Relaxed structures from a DFT study of SiH2Cl2 adsorbed on bare Ti(0001)

They can include metastable forms and reference structures, such as a clean host or a free molecule. Learned potentials proposed many of the starting structures, and made any amorphous part.

A slab (Cl2H2SiTi64, net moment 6.7 μB), relaxed in r2SCAN+rVV10 with the first 32 atoms held:
69
Lattice="11.7103 0 0 -5.8552 10.1414 0 0 0 28" pbc="T T F"
Ti 0 1.69 5
Ti 2.928 1.69 5
Ti 5.855 1.69 5
Ti 8.783 1.69 5
Ti -1.464 4.226 5
Ti 1.464 4.226 5
Ti 4.391 4.226 5
Ti 7.319 4.226 5
Ti -2.928 6.761 5
Ti 0 6.761 5
Ti 2.928 6.761 5
Ti 5.855 6.761 5
Ti -4.391 9.296 5
Ti -1.464 9.296 5
Ti 1.464 9.296 5
Ti 4.391 9.296 5
Ti 1.464 0.845 7.313
Ti 4.391 0.845 7.313
Ti 7.319 0.845 7.313
Ti 10.246 0.845 7.313
Ti 0 3.381 7.313
Ti 2.928 3.381 7.313
Ti 5.855 3.381 7.313
Ti 8.783 3.381 7.313
Ti -1.464 5.916 7.313
Ti 1.464 5.916 7.313
Ti 4.391 5.916 7.313
Ti 7.319 5.916 7.313
Ti -2.928 8.451 7.313
Ti 0 8.451 7.313
Ti 2.928 8.451 7.313
Ti 5.855 8.451 7.313
Ti -1.402 4.19 9.737
Ti -2.933 6.705 9.687
Ti 2.957 6.787 9.746
Ti -4.374 9.286 9.706
Ti -1.42 9.315 9.728
Ti 4.32 9.326 9.655
Ti 2.908 1.668 9.812
Ti 5.844 1.745 9.769
Ti 8.779 1.718 9.751
Ti 1.457 4.18 9.801
Ti 4.333 4.216 9.759
Ti 7.327 4.302 9.838
Ti 5.869 6.72 9.776
Ti -0.014 6.807 9.753
Ti 1.447 9.316 9.763
Ti -0.003 1.615 9.851
Ti 7.295 0.903 11.938
Ti 8.824 3.413 11.947
Ti -1.463 5.877 11.912
Ti 1.464 5.925 11.897
Ti -2.82 8.376 11.877
Ti 2.915 8.461 11.943
Ti 5.692 8.554 11.862
Ti 4.437 0.807 11.968
Ti 10.147 0.777 11.994
Ti -0.023 3.351 12.03
Ti 2.967 3.372 12.037
Ti 5.85 3.475 11.967
Ti 4.395 5.9 11.964
Ti 0.034 8.454 11.98
Ti 1.505 0.714 12.058
Ti 7.365 6.163 12.131
H -2.729 6.811 13.026
H 4.3 9.235 13.011
Si -4.435 8.854 13.721
Cl 1.466 2.485 13.817
Cl -4.429 8.777 15.79

A slab (Cl2H2SiTi64, net moment 5.7 μB), relaxed in r2SCAN+rVV10 with the first 32 atoms held:
69
Lattice="11.7103 0 0 -5.8552 10.1414 0 0 0 28" pbc="T T F"
Ti 0 1.69 5
Ti 2.928 1.69 5
Ti 5.855 1.69 5
Ti 8.783 1.69 5
Ti -1.464 4.226 5
Ti 1.464 4.226 5
Ti 4.391 4.226 5
Ti 7.319 4.226 5
Ti -2.928 6.761 5
Ti 0 6.761 5
Ti 2.928 6.761 5
Ti 5.855 6.761 5
Ti -4.391 9.296 5
Ti -1.464 9.296 5
Ti 1.464 9.296 5
Ti 4.391 9.296 5
Ti 1.464 0.845 7.313
Ti 4.391 0.845 7.313
Ti 7.319 0.845 7.313
Ti 10.246 0.845 7.313
Ti 0 3.381 7.313
Ti 2.928 3.381 7.313
Ti 5.855 3.381 7.313
Ti 8.783 3.381 7.313
Ti -1.464 5.916 7.313
Ti 1.464 5.916 7.313
Ti 4.391 5.916 7.313
Ti 7.319 5.916 7.313
Ti -2.928 8.451 7.313
Ti 0 8.451 7.313
Ti 2.928 8.451 7.313
Ti 5.855 8.451 7.313
Ti -1.443 4.224 9.748
Ti 7.371 4.237 9.734
Ti 2.911 6.645 9.701
Ti -4.347 9.311 9.705
Ti 4.431 9.289 9.71
Ti 1.36 9.364 9.69
Ti -0.028 1.639 9.759
Ti 8.825 1.609 9.817
Ti 2.943 1.725 9.807
Ti 5.909 1.738 9.788
Ti 1.427 4.172 9.796
Ti 4.41 4.273 9.819
Ti -2.922 6.793 9.763
Ti 0.047 6.805 9.791
Ti 5.828 6.755 9.765
Ti -1.473 9.317 9.765
Ti 2.751 8.404 11.7
Ti 8.79 3.342 11.939
Ti 5.915 3.472 11.941
Ti -1.452 5.905 11.938
Ti 7.317 5.922 11.94
Ti 7.353 0.803 12.028
Ti 4.459 0.895 12.012
Ti -0.06 3.278 11.976
Ti 1.442 5.871 11.991
Ti -2.928 8.481 11.966
Ti -0.037 8.462 11.989
Ti 5.982 8.54 11.95
Ti 10.3 0.7 12.104
Ti 1.466 0.865 12.064
Ti 2.969 3.475 12.056
Ti 4.368 6.145 12.084
H -4.328 9.3 13.037
H -0.009 1.669 13.078
Si 4.116 8.631 13.688
Cl 3.016 1.76 13.859
Cl 4.171 8.577 15.76

A slab (Cl2H2SiTi64, net moment 7.1 μB), relaxed in r2SCAN+rVV10 with the first 32 atoms held:
69
Lattice="11.7103 0 0 -5.8552 10.1414 0 0 0 28" pbc="T T F"
Ti 0 1.69 5
Ti 2.928 1.69 5
Ti 5.855 1.69 5
Ti 8.783 1.69 5
Ti -1.464 4.226 5
Ti 1.464 4.226 5
Ti 4.391 4.226 5
Ti 7.319 4.226 5
Ti -2.928 6.761 5
Ti 0 6.761 5
Ti 2.928 6.761 5
Ti 5.855 6.761 5
Ti -4.391 9.296 5
Ti -1.464 9.296 5
Ti 1.464 9.296 5
Ti 4.391 9.296 5
Ti 1.464 0.845 7.313
Ti 4.391 0.845 7.313
Ti 7.319 0.845 7.313
Ti 10.246 0.845 7.313
Ti 0 3.381 7.313
Ti 2.928 3.381 7.313
Ti 5.855 3.381 7.313
Ti 8.783 3.381 7.313
Ti -1.464 5.916 7.313
Ti 1.464 5.916 7.313
Ti 4.391 5.916 7.313
Ti 7.319 5.916 7.313
Ti -2.928 8.451 7.313
Ti 0 8.451 7.313
Ti 2.928 8.451 7.313
Ti 5.855 8.451 7.313
Ti 8.769 1.698 9.741
Ti 4.36 4.244 9.743
Ti -2.932 6.695 9.722
Ti -0.059 6.795 9.728
Ti -4.41 9.307 9.664
Ti -1.409 9.333 9.721
Ti -0.001 1.697 9.783
Ti 2.954 1.665 9.797
Ti 5.836 1.691 9.764
Ti -1.413 4.221 9.765
Ti 1.461 4.16 9.762
Ti 7.309 4.242 9.764
Ti 2.982 6.796 9.762
Ti 5.89 6.75 9.798
Ti 1.493 9.255 9.765
Ti 4.385 9.294 9.783
Ti 1.442 5.928 11.821
Ti -2.854 8.409 11.838
Ti 7.304 0.834 11.929
Ti 10.199 0.872 11.934
Ti 5.841 3.389 11.926
Ti 8.784 3.399 11.929
Ti 1.464 0.784 11.988
Ti 4.405 0.795 12.011
Ti -0.029 3.399 12.028
Ti 2.965 3.397 11.997
Ti -1.456 5.928 11.978
Ti 4.395 5.875 11.998
Ti 7.37 5.929 12.011
Ti -0.007 8.439 11.978
Ti 2.897 8.467 12.028
Ti 5.908 8.481 11.988
H -1.487 7.62 12.976
Cl 1.478 2.557 13.789
Cl 4.379 7.583 13.789
Si -4.154 9.158 13.81
H -4.128 9.143 15.305

A slab (Cl2H2SiTi64, net moment 6 μB), relaxed in r2SCAN+rVV10 with the first 32 atoms held:
69
Lattice="11.7103 0 0 -5.8552 10.1414 0 0 0 28" pbc="T T F"
Ti 0 1.69 5
Ti 2.928 1.69 5
Ti 5.855 1.69 5
Ti 8.783 1.69 5
Ti -1.464 4.226 5
Ti 1.464 4.226 5
Ti 4.391 4.226 5
Ti 7.319 4.226 5
Ti -2.928 6.761 5
Ti 0 6.761 5
Ti 2.928 6.761 5
Ti 5.855 6.761 5
Ti -4.391 9.296 5
Ti -1.464 9.296 5
Ti 1.464 9.296 5
Ti 4.391 9.296 5
Ti 1.464 0.845 7.313
Ti 4.391 0.845 7.313
Ti 7.319 0.845 7.313
Ti 10.246 0.845 7.313
Ti 0 3.381 7.313
Ti 2.928 3.381 7.313
Ti 5.855 3.381 7.313
Ti 8.783 3.381 7.313
Ti -1.464 5.916 7.313
Ti 1.464 5.916 7.313
Ti 4.391 5.916 7.313
Ti 7.319 5.916 7.313
Ti -2.928 8.451 7.313
Ti 0 8.451 7.313
Ti 2.928 8.451 7.313
Ti 5.855 8.451 7.313
Ti 8.76 1.681 9.681
Ti -1.448 4.217 9.723
Ti 7.263 4.218 9.744
Ti -2.919 6.651 9.673
Ti 2.945 6.738 9.714
Ti -4.42 9.34 9.738
Ti -1.349 9.337 9.714
Ti 2.911 1.623 9.776
Ti -0.007 1.723 9.77
Ti 5.787 1.73 9.809
Ti 1.437 4.226 9.753
Ti 4.387 4.255 9.758
Ti -0.032 6.827 9.797
Ti 5.914 6.838 9.811
Ti 1.483 9.263 9.804
Ti 4.463 9.261 9.842
Ti -2.813 8.319 11.746
Ti 7.329 0.882 11.933
Ti 10.117 0.889 11.935
Ti -0.024 3.425 11.949
Ti 2.922 3.36 11.924
Ti 8.765 3.382 11.871
Ti 1.486 5.937 11.914
Ti 4.428 5.981 11.933
Ti 2.939 8.384 11.929
Ti 5.826 3.437 11.974
Ti -1.439 5.877 11.958
Ti 7.362 5.886 11.969
Ti 4.287 0.805 12.073
Ti 1.348 0.899 12.05
Ti -0.058 8.439 12.118
Ti 6.034 8.469 12.179
H -1.588 7.498 12.982
Si -3.2 9.684 13.724
Cl 6.015 0.12 13.837
Cl 11.277 0.107 13.872
H -3.043 9.46 15.194

A slab (Cl2H2SiTi64, net moment 5.2 μB), relaxed in r2SCAN+rVV10 with the first 32 atoms held:
69
Lattice="11.7103 0 0 -5.8552 10.1414 0 0 0 28" pbc="T T F"
Ti 0 1.69 5
Ti 2.928 1.69 5
Ti 5.855 1.69 5
Ti 8.783 1.69 5
Ti -1.464 4.226 5
Ti 1.464 4.226 5
Ti 4.391 4.226 5
Ti 7.319 4.226 5
Ti -2.928 6.761 5
Ti 0 6.761 5
Ti 2.928 6.761 5
Ti 5.855 6.761 5
Ti -4.391 9.296 5
Ti -1.464 9.296 5
Ti 1.464 9.296 5
Ti 4.391 9.296 5
Ti 1.464 0.845 7.313
Ti 4.391 0.845 7.313
Ti 7.319 0.845 7.313
Ti 10.246 0.845 7.313
Ti 0 3.381 7.313
Ti 2.928 3.381 7.313
Ti 5.855 3.381 7.313
Ti 8.783 3.381 7.313
Ti -1.464 5.916 7.313
Ti 1.464 5.916 7.313
Ti 4.391 5.916 7.313
Ti 7.319 5.916 7.313
Ti -2.928 8.451 7.313
Ti 0 8.451 7.313
Ti 2.928 8.451 7.313
Ti 5.855 8.451 7.313
Ti 2.974 1.634 9.706
Ti 8.795 1.633 9.733
Ti 1.335 4.276 9.691
Ti 4.47 4.292 9.673
Ti 4.393 9.319 9.713
Ti 5.882 1.729 9.758
Ti -1.465 4.16 9.771
Ti 7.28 4.238 9.792
Ti 2.942 6.685 9.783
Ti -2.966 6.759 9.802
Ti 0.015 6.777 9.75
Ti 5.866 6.796 9.777
Ti -1.436 9.226 9.766
Ti 1.426 9.282 9.762
Ti -4.356 9.385 9.797
Ti 0.1 1.71 9.857
Ti 2.878 3.518 11.681
Ti 4.478 0.727 11.948
Ti 8.699 3.306 11.878
Ti 2.959 8.446 11.903
Ti 5.856 8.521 11.871
Ti 7.316 0.796 11.973
Ti 10.273 0.856 12.006
Ti 5.701 3.307 12.041
Ti -1.444 5.878 11.959
Ti 1.45 5.932 11.975
Ti 4.425 5.898 11.997
Ti 0.037 8.428 12.002
Ti -2.97 8.464 12.034
Ti 0.023 3.413 12.103
Ti 7.266 5.884 12.059
Ti 1.639 1.007 12.19
H 0.031 10.077 13.04
Si 3.608 2.317 13.703
Cl -2.908 6.724 13.84
Cl -0.116 1.693 13.915
H 3.614 2.487 15.188

A slab (Cl2H2SiTi64, net moment 7.1 μB), relaxed in r2SCAN+rVV10 with the first 32 atoms held:
69
Lattice="11.7103 0 0 -5.8552 10.1414 0 0 0 28" pbc="T T F"
Ti 0 1.69 5
Ti 2.928 1.69 5
Ti 5.855 1.69 5
Ti 8.783 1.69 5
Ti -1.464 4.226 5
Ti 1.464 4.226 5
Ti 4.391 4.226 5
Ti 7.319 4.226 5
Ti -2.928 6.761 5
Ti 0 6.761 5
Ti 2.928 6.761 5
Ti 5.855 6.761 5
Ti -4.391 9.296 5
Ti -1.464 9.296 5
Ti 1.464 9.296 5
Ti 4.391 9.296 5
Ti 1.464 0.845 7.313
Ti 4.391 0.845 7.313
Ti 7.319 0.845 7.313
Ti 10.246 0.845 7.313
Ti 0 3.381 7.313
Ti 2.928 3.381 7.313
Ti 5.855 3.381 7.313
Ti 8.783 3.381 7.313
Ti -1.464 5.916 7.313
Ti 1.464 5.916 7.313
Ti 4.391 5.916 7.313
Ti 7.319 5.916 7.313
Ti -2.928 8.451 7.313
Ti 0 8.451 7.313
Ti 2.928 8.451 7.313
Ti 5.855 8.451 7.313
Ti 0.031 1.7 9.664
Ti 8.738 1.73 9.72
Ti 4.42 4.236 9.741
Ti -2.884 6.782 9.742
Ti 4.408 9.227 9.72
Ti 1.532 9.331 9.726
Ti 2.941 1.682 9.782
Ti 5.833 1.652 9.765
Ti -1.485 4.199 9.797
Ti 1.469 4.237 9.78
Ti 7.351 4.222 9.766
Ti 0.017 6.697 9.762
Ti 2.887 6.752 9.765
Ti 5.875 6.778 9.764
Ti -4.418 9.287 9.798
Ti -1.507 9.333 9.763
Ti 10.178 0.8 11.834
Ti 0.029 8.463 11.822
Ti 2.978 3.409 11.926
Ti 5.877 3.371 11.932
Ti 4.399 5.934 11.93
Ti 7.344 5.925 11.925
Ti 7.331 0.832 11.975
Ti 1.415 0.875 11.993
Ti 4.426 0.864 12.03
Ti 0.006 3.319 11.988
Ti 8.779 3.326 12.014
Ti -1.493 5.932 11.996
Ti 1.499 5.934 12.031
Ti -2.925 8.412 11.997
Ti 2.923 8.462 11.974
Ti 5.811 8.464 12.012
H 8.812 0.011 12.973
Si -0.244 1.552 13.808
Cl -0.007 5.09 13.79
Cl -2.908 10.118 13.791
H -0.274 1.542 15.304

A slab (Cl2H2SiTi64, net moment 6.1 μB), relaxed in r2SCAN+rVV10 with the first 32 atoms held:
69
Lattice="11.7103 0 0 -5.8552 10.1414 0 0 0 28" pbc="T T F"
Ti 0 1.69 5
Ti 2.928 1.69 5
Ti 5.855 1.69 5
Ti 8.783 1.69 5
Ti -1.464 4.226 5
Ti 1.464 4.226 5
Ti 4.391 4.226 5
Ti 7.319 4.226 5
Ti -2.928 6.761 5
Ti 0 6.761 5
Ti 2.928 6.761 5
Ti 5.855 6.761 5
Ti -4.391 9.296 5
Ti -1.464 9.296 5
Ti 1.464 9.296 5
Ti 4.391 9.296 5
Ti 1.464 0.845 7.313
Ti 4.391 0.845 7.313
Ti 7.319 0.845 7.313
Ti 10.246 0.845 7.313
Ti 0 3.381 7.313
Ti 2.928 3.381 7.313
Ti 5.855 3.381 7.313
Ti 8.783 3.381 7.313
Ti -1.464 5.916 7.313
Ti 1.464 5.916 7.313
Ti 4.391 5.916 7.313
Ti 7.319 5.916 7.313
Ti -2.928 8.451 7.313
Ti 0 8.451 7.313
Ti 2.928 8.451 7.313
Ti 5.855 8.451 7.313
Ti -4.382 9.181 9.638
Ti -0.011 1.748 9.722
Ti 2.982 1.707 9.725
Ti 7.261 4.192 9.728
Ti -2.928 6.715 9.74
Ti 5.806 6.739 9.742
Ti 2.927 6.813 9.739
Ti -1.518 9.31 9.727
Ti 5.922 1.632 9.775
Ti 8.831 1.64 9.809
Ti 1.507 4.24 9.776
Ti 4.339 4.184 9.813
Ti -1.468 4.271 9.75
Ti -0.041 6.723 9.785
Ti 1.509 9.313 9.782
Ti 4.488 9.367 9.86
Ti 1.476 0.625 11.804
Ti 8.735 3.425 11.88
Ti 4.333 5.891 11.945
Ti 7.274 5.872 11.908
Ti -2.928 8.414 11.921
Ti -0.013 8.511 11.869
Ti 4.406 0.851 11.954
Ti 5.797 3.332 11.965
Ti -0.03 3.482 11.966
Ti -1.534 5.981 12.028
Ti 1.512 6 11.969
Ti 5.969 8.378 11.985
Ti 2.989 8.455 12.002
Ti 7.343 0.873 12.054
Ti 10.419 0.981 12.135
Ti 2.771 3.232 12.08
H -4.298 9.239 12.978
Si 0.745 1.923 13.748
Cl -0.02 5.285 13.786
Cl 2.993 10.14 13.833
H 0.801 1.919 15.243

A slab (Cl2H2SiTi64, net moment 6.1 μB), relaxed in r2SCAN+rVV10 with the first 32 atoms held:
69
Lattice="11.7103 0 0 -5.8552 10.1414 0 0 0 28" pbc="T T F"
Ti 0 1.69 5
Ti 2.928 1.69 5
Ti 5.855 1.69 5
Ti 8.783 1.69 5
Ti -1.464 4.226 5
Ti 1.464 4.226 5
Ti 4.391 4.226 5
Ti 7.319 4.226 5
Ti -2.928 6.761 5
Ti 0 6.761 5
Ti 2.928 6.761 5
Ti 5.855 6.761 5
Ti -4.391 9.296 5
Ti -1.464 9.296 5
Ti 1.464 9.296 5
Ti 4.391 9.296 5
Ti 1.464 0.845 7.313
Ti 4.391 0.845 7.313
Ti 7.319 0.845 7.313
Ti 10.246 0.845 7.313
Ti 0 3.381 7.313
Ti 2.928 3.381 7.313
Ti 5.855 3.381 7.313
Ti 8.783 3.381 7.313
Ti -1.464 5.916 7.313
Ti 1.464 5.916 7.313
Ti 4.391 5.916 7.313
Ti 7.319 5.916 7.313
Ti -2.928 8.451 7.313
Ti 0 8.451 7.313
Ti 2.928 8.451 7.313
Ti 5.855 8.451 7.313
Ti 5.866 1.578 9.633
Ti 8.732 1.708 9.725
Ti 7.385 4.246 9.725
Ti 4.382 4.296 9.725
Ti -0.058 6.733 9.727
Ti 2.932 6.807 9.75
Ti 1.463 9.247 9.74
Ti -1.512 9.286 9.744
Ti -4.388 9.353 9.735
Ti 0.044 1.709 9.784
Ti -1.393 4.168 9.777
Ti 1.512 4.174 9.805
Ti -2.979 6.729 9.812
Ti 5.901 6.772 9.78
Ti 4.347 9.264 9.788
Ti 3.034 1.768 9.861
Ti 5.874 3.168 11.796
Ti 7.32 0.808 11.913
Ti 10.23 0.909 11.871
Ti 1.417 5.962 11.873
Ti -2.983 8.432 11.945
Ti -0.051 8.411 11.911
Ti 4.511 0.783 11.99
Ti 1.532 0.855 11.997
Ti 8.803 3.384 11.959
Ti -1.525 5.867 11.963
Ti 4.362 6.023 11.979
Ti 2.852 8.513 12.031
Ti 5.907 8.543 11.965
Ti 0.027 3.412 12.056
Ti 3.103 3.527 12.137
Ti 7.164 5.766 12.086
H 5.962 1.644 12.972
Cl 1.54 2.539 13.832
Si 5.144 4.459 13.751
Cl 4.379 7.839 13.787
H 5.213 4.433 15.245

A slab (Cl2H2SiTi64, net moment 5.2 μB), relaxed in r2SCAN+rVV10 with the first 32 atoms held:
69
Lattice="11.7103 0 0 -5.8552 10.1414 0 0 0 28" pbc="T T F"
Ti 0 1.69 5
Ti 2.928 1.69 5
Ti 5.855 1.69 5
Ti 8.783 1.69 5
Ti -1.464 4.226 5
Ti 1.464 4.226 5
Ti 4.391 4.226 5
Ti 7.319 4.226 5
Ti -2.928 6.761 5
Ti 0 6.761 5
Ti 2.928 6.761 5
Ti 5.855 6.761 5
Ti -4.391 9.296 5
Ti -1.464 9.296 5
Ti 1.464 9.296 5
Ti 4.391 9.296 5
Ti 1.464 0.845 7.313
Ti 4.391 0.845 7.313
Ti 7.319 0.845 7.313
Ti 10.246 0.845 7.313
Ti 0 3.381 7.313
Ti 2.928 3.381 7.313
Ti 5.855 3.381 7.313
Ti 8.783 3.381 7.313
Ti -1.464 5.916 7.313
Ti 1.464 5.916 7.313
Ti 4.391 5.916 7.313
Ti 7.319 5.916 7.313
Ti -2.928 8.451 7.313
Ti 0 8.451 7.313
Ti 2.928 8.451 7.313
Ti 5.855 8.451 7.313
Ti 8.765 1.55 9.691
Ti 2.95 1.669 9.713
Ti -1.368 4.25 9.675
Ti 7.296 4.283 9.708
Ti -1.498 9.329 9.736
Ti -0.057 1.731 9.784
Ti 1.495 4.207 9.776
Ti 4.487 4.208 9.8
Ti -0.009 6.715 9.791
Ti 2.91 6.72 9.804
Ti -2.88 6.761 9.757
Ti 5.805 6.813 9.764
Ti -4.417 9.263 9.761
Ti 1.411 9.316 9.772
Ti 4.415 9.294 9.751
Ti 5.92 1.76 9.856
Ti 8.872 3.264 11.689
Ti 1.474 0.87 11.904
Ti 2.984 3.343 11.868
Ti 7.264 6.05 11.942
Ti -0.103 8.403 11.88
Ti 10.248 0.819 11.976
Ti 4.412 0.861 12.006
Ti -0.001 3.412 11.999
Ti -1.606 5.813 12.04
Ti 4.385 5.87 12.039
Ti -2.966 8.472 11.973
Ti 2.911 8.478 11.962
Ti 5.856 8.493 11.998
Ti 7.353 0.84 12.097
Ti 1.411 5.878 12.058
Ti 6.079 3.447 12.194
H 7.281 7.663 13.032
Si 8.193 4.51 13.705
Cl 2.904 6.789 13.843
Cl 5.798 1.581 13.914
H 8.348 4.432 15.19

A slab (Cl2H2SiTi64, net moment 6.2 μB), relaxed in r2SCAN+rVV10 with the first 32 atoms held:
69
Lattice="11.7103 0 0 -5.8552 10.1414 0 0 0 28" pbc="T T F"
Ti 0 1.69 5
Ti 2.928 1.69 5
Ti 5.855 1.69 5
Ti 8.783 1.69 5
Ti -1.464 4.226 5
Ti 1.464 4.226 5
Ti 4.391 4.226 5
Ti 7.319 4.226 5
Ti -2.928 6.761 5
Ti 0 6.761 5
Ti 2.928 6.761 5
Ti 5.855 6.761 5
Ti -4.391 9.296 5
Ti -1.464 9.296 5
Ti 1.464 9.296 5
Ti 4.391 9.296 5
Ti 1.464 0.845 7.313
Ti 4.391 0.845 7.313
Ti 7.319 0.845 7.313
Ti 10.246 0.845 7.313
Ti 0 3.381 7.313
Ti 2.928 3.381 7.313
Ti 5.855 3.381 7.313
Ti 8.783 3.381 7.313
Ti -1.464 5.916 7.313
Ti 1.464 5.916 7.313
Ti 4.391 5.916 7.313
Ti 7.319 5.916 7.313
Ti -2.928 8.451 7.313
Ti 0 8.451 7.313
Ti 2.928 8.451 7.313
Ti 5.855 8.451 7.313
Ti 2.929 6.644 9.63
Ti 2.996 1.662 9.728
Ti 1.472 4.173 9.74
Ti 4.449 4.216 9.744
Ti 7.327 4.279 9.733
Ti 0.062 6.777 9.725
Ti 1.406 9.316 9.723
Ti 4.415 9.361 9.726
Ti 0.002 1.735 9.751
Ti 5.915 1.653 9.813
Ti 8.743 1.697 9.779
Ti -1.408 4.19 9.787
Ti -2.96 6.777 9.784
Ti -4.429 9.239 9.805
Ti -1.526 9.238 9.776
Ti 5.758 6.837 9.861
Ti 2.914 8.238 11.792
Ti 1.515 0.887 11.87
Ti 2.986 3.34 11.912
Ti 5.917 3.361 11.942
Ti 1.471 5.876 11.911
Ti -1.436 5.975 11.871
Ti 4.456 0.797 11.963
Ti 10.283 0.949 11.984
Ti 0.085 3.44 12.032
Ti 8.741 3.466 11.962
Ti 4.282 5.855 11.989
Ti 7.261 5.922 11.996
Ti -0.014 8.452 11.957
Ti 7.478 0.692 12.087
Ti -2.947 8.478 12.057
Ti 5.688 8.595 12.144
H 2.828 6.718 12.968
Cl -1.44 2.766 13.788
Cl 7.256 7.602 13.835
Si 3.639 9.526 13.752
H 3.566 9.481 15.245

A slab (Cl2H2SiTi64, net moment 5.6 μB), relaxed in r2SCAN+rVV10 with the first 32 atoms held:
69
Lattice="11.7103 0 0 -5.8552 10.1414 0 0 0 28" pbc="T T F"
Ti 0 1.69 5
Ti 2.928 1.69 5
Ti 5.855 1.69 5
Ti 8.783 1.69 5
Ti -1.464 4.226 5
Ti 1.464 4.226 5
Ti 4.391 4.226 5
Ti 7.319 4.226 5
Ti -2.928 6.761 5
Ti 0 6.761 5
Ti 2.928 6.761 5
Ti 5.855 6.761 5
Ti -4.391 9.296 5
Ti -1.464 9.296 5
Ti 1.464 9.296 5
Ti 4.391 9.296 5
Ti 1.464 0.845 7.313
Ti 4.391 0.845 7.313
Ti 7.319 0.845 7.313
Ti 10.246 0.845 7.313
Ti 0 3.381 7.313
Ti 2.928 3.381 7.313
Ti 5.855 3.381 7.313
Ti 8.783 3.381 7.313
Ti -1.464 5.916 7.313
Ti 1.464 5.916 7.313
Ti 4.391 5.916 7.313
Ti 7.319 5.916 7.313
Ti -2.928 8.451 7.313
Ti 0 8.451 7.313
Ti 2.928 8.451 7.313
Ti 5.855 8.451 7.313
Ti -1.442 4.206 9.726
Ti 2.93 6.696 9.735
Ti 5.882 6.689 9.698
Ti -1.454 9.283 9.748
Ti 1.381 9.332 9.732
Ti 4.363 9.275 9.714
Ti -4.306 9.368 9.731
Ti 8.841 1.619 9.817
Ti 2.887 1.726 9.78
Ti 5.891 1.738 9.779
Ti 1.418 4.236 9.752
Ti 7.37 4.23 9.767
Ti 4.422 4.256 9.784
Ti -2.974 6.798 9.772
Ti 0.036 6.812 9.779
Ti -0.02 1.618 9.854
Ti 6.003 8.403 11.788
Ti 4.391 0.866 11.91
Ti 8.804 3.349 11.917
Ti 2.947 3.481 11.915
Ti -1.468 5.891 11.895
Ti 2.747 8.417 11.866
Ti 7.33 0.845 11.991
Ti -0.005 3.366 12.007
Ti 5.88 3.445 11.979
Ti 1.432 5.925 11.998
Ti 7.323 5.931 12.011
Ti 4.397 6.109 12.034
Ti -2.901 8.451 11.987
Ti -0.032 8.458 12.014
Ti 1.494 0.843 12.111
Ti 10.305 0.634 12.186
H 1.417 7.622 13.015
H -4.383 7.66 12.98
Si 4.404 8.533 13.68
Cl 0.053 1.804 13.914
Cl 4.596 8.31 15.733

A slab (Cl2H2SiTi64, net moment 7.1 μB), relaxed in r2SCAN+rVV10 with the first 32 atoms held:
69
Lattice="11.7103 0 0 -5.8552 10.1414 0 0 0 28" pbc="T T F"
Ti 0 1.69 5
Ti 2.928 1.69 5
Ti 5.855 1.69 5
Ti 8.783 1.69 5
Ti -1.464 4.226 5
Ti 1.464 4.226 5
Ti 4.391 4.226 5
Ti 7.319 4.226 5
Ti -2.928 6.761 5
Ti 0 6.761 5
Ti 2.928 6.761 5
Ti 5.855 6.761 5
Ti -4.391 9.296 5
Ti -1.464 9.296 5
Ti 1.464 9.296 5
Ti 4.391 9.296 5
Ti 1.464 0.845 7.313
Ti 4.391 0.845 7.313
Ti 7.319 0.845 7.313
Ti 10.246 0.845 7.313
Ti 0 3.381 7.313
Ti 2.928 3.381 7.313
Ti 5.855 3.381 7.313
Ti 8.783 3.381 7.313
Ti -1.464 5.916 7.313
Ti 1.464 5.916 7.313
Ti 4.391 5.916 7.313
Ti 7.319 5.916 7.313
Ti -2.928 8.451 7.313
Ti 0 8.451 7.313
Ti 2.928 8.451 7.313
Ti 5.855 8.451 7.313
Ti 5.85 1.625 9.721
Ti 8.724 1.724 9.727
Ti 4.373 4.237 9.665
Ti 7.373 4.263 9.721
Ti -0.014 6.769 9.741
Ti -4.423 9.315 9.743
Ti 0.054 1.725 9.762
Ti 2.962 1.68 9.797
Ti -1.435 4.184 9.765
Ti 1.457 4.223 9.782
Ti 5.881 6.736 9.797
Ti -2.947 6.762 9.763
Ti 2.927 6.768 9.783
Ti 4.388 9.232 9.762
Ti -1.474 9.313 9.763
Ti 1.514 9.292 9.765
Ti 10.224 0.858 11.821
Ti 5.929 3.338 11.838
Ti -1.479 5.905 11.929
Ti 1.417 5.943 11.933
Ti -2.942 8.46 11.926
Ti 0.001 8.47 11.928
Ti 1.467 0.805 11.997
Ti 4.442 0.859 12.011
Ti 7.327 0.858 11.977
Ti -0.031 3.397 12.028
Ti 2.98 3.411 11.988
Ti 8.776 3.368 11.977
Ti 4.392 5.854 11.989
Ti 7.333 5.865 12.011
Ti 2.898 8.469 12.029
Ti 5.892 8.468 11.997
H 7.295 2.549 12.976
Cl 1.452 2.513 13.789
Si 4.629 4.086 13.81
Cl 4.405 7.628 13.789
H 4.654 4.069 15.306
